Relaxed point defects in AsBiO3 (Pna21)

Each is one defect in a periodic cell, named by the atoms that it adds and removes. Nearby atoms may have rearranged, and its site needn't be the most stable one. Unless it was free, the lattice is the bulk crystal's, which may come from another functional.

Ge in place of one As atom (As15Bi16GeO48, charge -1), loosely relaxed in r2SCAN:
80
Lattice="10.8228 0 0 5.4114 0 -9.8024 0 12.8968 0" pbc="T T T"
Ge 10.383 1.808 -9.62
O 8.703 0.836 -9.402
As 15.737 1.776 -9.44
As 7.606 4.71 -9.409
O 14.184 0.831 -9.278
As 12.975 4.678 -9.343
O 6.026 5.63 -9.244
O 11.428 5.631 -9.184
O 11.361 0.802 -8.423
O 9.586 3.013 -8.376
O 14.044 5.677 -8.361
O 5.912 0.86 -8.328
O 15.002 2.992 -8.341
O 6.91 3.518 -8.251
O 8.59 5.685 -8.334
O 12.336 3.565 -8.092
Bi 7.834 1.599 -7.586
Bi 13.076 1.53 -7.504
Bi 5.002 4.856 -7.478
Bi 10.364 4.805 -7.444
As 8.66 8.23 -6.908
As 14.074 8.186 -6.934
As 5.965 11.121 -6.944
As 11.357 11.127 -6.947
O 7.508 12.062 -6.773
O 12.916 12.053 -6.771
O 4.801 7.249 -6.74
O 10.202 7.286 -6.74
O 13.041 7.246 -5.868
O 4.921 12.071 -5.895
O 10.343 12.094 -5.885
O 7.639 7.264 -5.847
O 3.931 9.379 -5.77
O 6.636 9.939 -5.768
O 12.047 9.939 -5.782
O 9.341 9.408 -5.732
Bi 5.829 8.009 -4.973
Bi 11.243 8.012 -4.977
Bi 3.127 11.311 -4.997
Bi 8.535 11.358 -4.989
As 4.843 1.737 -4.557
As 7.565 4.687 -4.459
As 12.959 4.673 -4.458
As 10.24 1.79 -4.424
O 3.296 0.799 -4.344
O 8.712 0.825 -4.265
O 6.019 5.632 -4.282
O 11.414 5.631 -4.27
O 5.87 0.79 -3.491
O 11.293 0.811 -3.411
O 4.147 2.952 -3.421
O 3.177 5.626 -3.411
O 8.581 5.63 -3.378
O 6.857 3.5 -3.309
O 12.274 3.505 -3.274
O 9.563 2.939 -3.223
Bi 2.292 1.557 -2.54
Bi 7.6 1.559 -2.496
Bi 4.965 4.824 -2.524
Bi 10.389 4.877 -2.489
As 3.269 8.223 -2.013
As 8.649 8.224 -1.996
As 5.969 11.071 -2.047
As 11.372 11.109 -2.047
O 7.508 12.045 -1.888
O 2.091 12.066 -1.888
O 4.794 7.239 -1.823
O 10.198 7.277 -1.833
O 2.215 7.264 -0.981
O 4.942 12.065 -1.033
O 10.355 12.064 -0.979
O 7.627 7.255 -0.947
O 1.244 9.937 -0.887
O 6.655 9.924 -0.857
O 3.951 9.395 -0.848
O 9.345 9.397 -0.826
Bi 0.433 8.024 -0.072
Bi 5.819 7.993 -0.051
Bi 3.15 11.409 -0.089
Bi 8.541 11.35 -0.087

Ge in place of one As atom (As15Bi16GeO48, charge +1), loosely relaxed in r2SCAN:
80
Lattice="10.8228 0 0 5.4114 0 -9.8024 0 12.8968 0" pbc="T T T"
Bi 14.002 11.331 -9.72
Bi 8.275 11.205 -9.637
O 11.587 5.493 -9.525
Ge 10.29 1.001 -9.354
As 13.189 4.601 -9.446
As 15.707 1.726 -9.303
O 6.167 5.59 -9.202
O 14.139 0.854 -9.067
O 8.624 0.706 -8.791
Bi 10.213 4.203 -8.448
O 14.115 5.7 -8.431
O 5.835 0.719 -8.189
O 7.471 3.495 -8.228
O 12.464 3.516 -8.197
O 15.208 2.981 -8.127
O 11.41 0.778 -8.041
Bi 5.051 5.045 -7.425
Bi 13.211 1.621 -7.27
Bi 7.497 1.446 -7.149
O 10.131 7.387 -7.092
As 8.612 8.345 -7.079
As 14.123 8.33 -6.959
O 4.823 7.328 -6.802
As 11.401 11.207 -6.831
As 5.945 11.09 -6.661
O 12.967 12.128 -6.574
O 7.477 12.113 -6.503
O 7.622 7.3 -6.057
O 13.06 7.291 -6.036
O 9.32 9.483 -5.895
O 3.98 9.408 -5.702
O 12.062 9.948 -5.724
O 4.909 12.099 -5.68
O 10.384 12.109 -5.708
O 6.637 10.024 -5.414
Bi 11.18 7.92 -5.233
Bi 5.89 7.937 -4.959
Bi 3.105 11.295 -4.827
Bi 8.621 11.29 -4.808
As 13.013 4.681 -4.614
As 7.501 4.621 -4.541
O 11.43 5.579 -4.546
As 10.267 1.707 -4.442
O 5.972 5.587 -4.409
As 4.891 1.721 -4.317
O 8.691 0.801 -4.187
O 3.336 0.782 -4.147
O 8.566 5.654 -3.586
O 12.247 3.457 -3.53
O 3.077 5.64 -3.431
O 11.291 0.809 -3.324
O 4.121 2.995 -3.305
O 9.586 2.955 -3.32
O 6.863 3.521 -3.274
O 5.859 0.868 -3.121
Bi 10.397 4.925 -2.74
Bi 2.248 1.698 -2.482
Bi 4.885 4.923 -2.495
Bi 7.734 1.702 -2.414
As 8.632 8.332 -2.183
As 3.222 8.41 -2.093
O 10.17 7.39 -2.036
O 4.748 7.446 -1.929
As 11.328 11.279 -1.921
As 5.918 11.339 -1.723
O 2.054 12.172 -1.59
O 7.441 12.239 -1.522
O 7.627 7.392 -1.095
O 2.161 7.478 -1.06
O 9.3 9.532 -1.028
O 3.883 9.597 -0.89
O 10.249 12.241 -0.933
O 1.041 10.101 -0.605
O 6.525 10.128 -0.564
O 4.846 12.375 -0.573
O 4.953 2.637 -0.211
Bi 0.318 8.018 -0.183
O 3.448 5.056 -0.119
Bi 5.836 7.987 -0.114
As 1.858 4.282 -0.005

Ge in place of one As atom (As15Bi16GeO48, atomic moments summing to 0.7 μB), loosely relaxed in r2SCAN:
80
Lattice="10.8228 0 0 5.4114 0 -9.8024 0 12.8968 0" pbc="T T T"
As 15.727 1.788 -9.423
As 7.578 4.692 -9.405
As 12.987 4.679 -9.379
O 14.178 0.851 -9.275
Ge 10.256 1.632 -9.319
O 8.647 0.756 -9.232
O 6.024 5.643 -9.227
O 11.432 5.619 -9.207
O 11.469 0.698 -8.424
O 5.851 0.835 -8.29
O 9.587 2.963 -8.285
O 14.999 2.99 -8.304
O 6.872 3.493 -8.266
O 8.589 5.63 -8.318
O 14.003 5.648 -8.32
O 12.304 3.492 -8.21
Bi 7.677 1.569 -7.463
Bi 13.169 1.569 -7.476
Bi 4.993 4.894 -7.457
Bi 10.394 4.855 -7.444
As 8.668 8.203 -6.95
As 11.415 11.132 -6.954
As 14.079 8.22 -6.929
As 5.954 11.129 -6.926
O 4.801 7.265 -6.755
O 10.212 7.255 -6.76
O 7.492 12.092 -6.76
O 12.955 12.078 -6.737
O 10.337 12.109 -5.961
O 7.64 7.258 -5.88
O 13.052 7.269 -5.869
O 4.943 12.08 -5.853
O 3.955 9.398 -5.764
O 9.363 9.394 -5.796
O 6.664 9.948 -5.774
O 12.057 9.966 -5.741
Bi 5.847 8.022 -4.989
Bi 11.245 8.024 -4.992
Bi 3.143 11.323 -4.965
Bi 8.574 11.333 -5.023
As 4.868 1.777 -4.472
As 10.277 1.781 -4.501
As 7.571 4.683 -4.485
As 12.984 4.681 -4.475
O 3.32 0.826 -4.312
O 8.728 0.832 -4.335
O 6.02 5.626 -4.312
O 11.434 5.63 -4.304
O 11.3 0.808 -3.454
O 5.884 0.82 -3.404
O 3.179 5.633 -3.403
O 8.587 5.635 -3.412
O 4.171 2.952 -3.305
O 9.592 2.952 -3.323
O 6.879 3.493 -3.329
O 12.287 3.496 -3.318
Bi 2.267 1.564 -2.542
Bi 7.705 1.571 -2.545
Bi 4.989 4.886 -2.531
Bi 10.396 4.883 -2.531
As 3.244 8.197 -2.054
As 11.344 11.132 -2.077
As 8.65 8.228 -2.03
As 5.94 11.144 -2.027
O 4.795 7.255 -1.856
O 10.193 7.272 -1.853
O 2.075 12.068 -1.896
O 7.487 12.092 -1.852
O 2.222 7.259 -0.975
O 7.621 7.275 -0.971
O 4.891 12.103 -0.979
O 10.344 12.076 -0.985
O 3.937 9.396 -0.907
O 9.335 9.411 -0.868
O 1.226 9.924 -0.947
O 6.626 9.969 -0.854
Bi 0.421 8.023 -0.094
Bi 5.82 8.026 -0.083
Bi 3.087 11.305 -0.111
Bi 8.533 11.345 -0.083
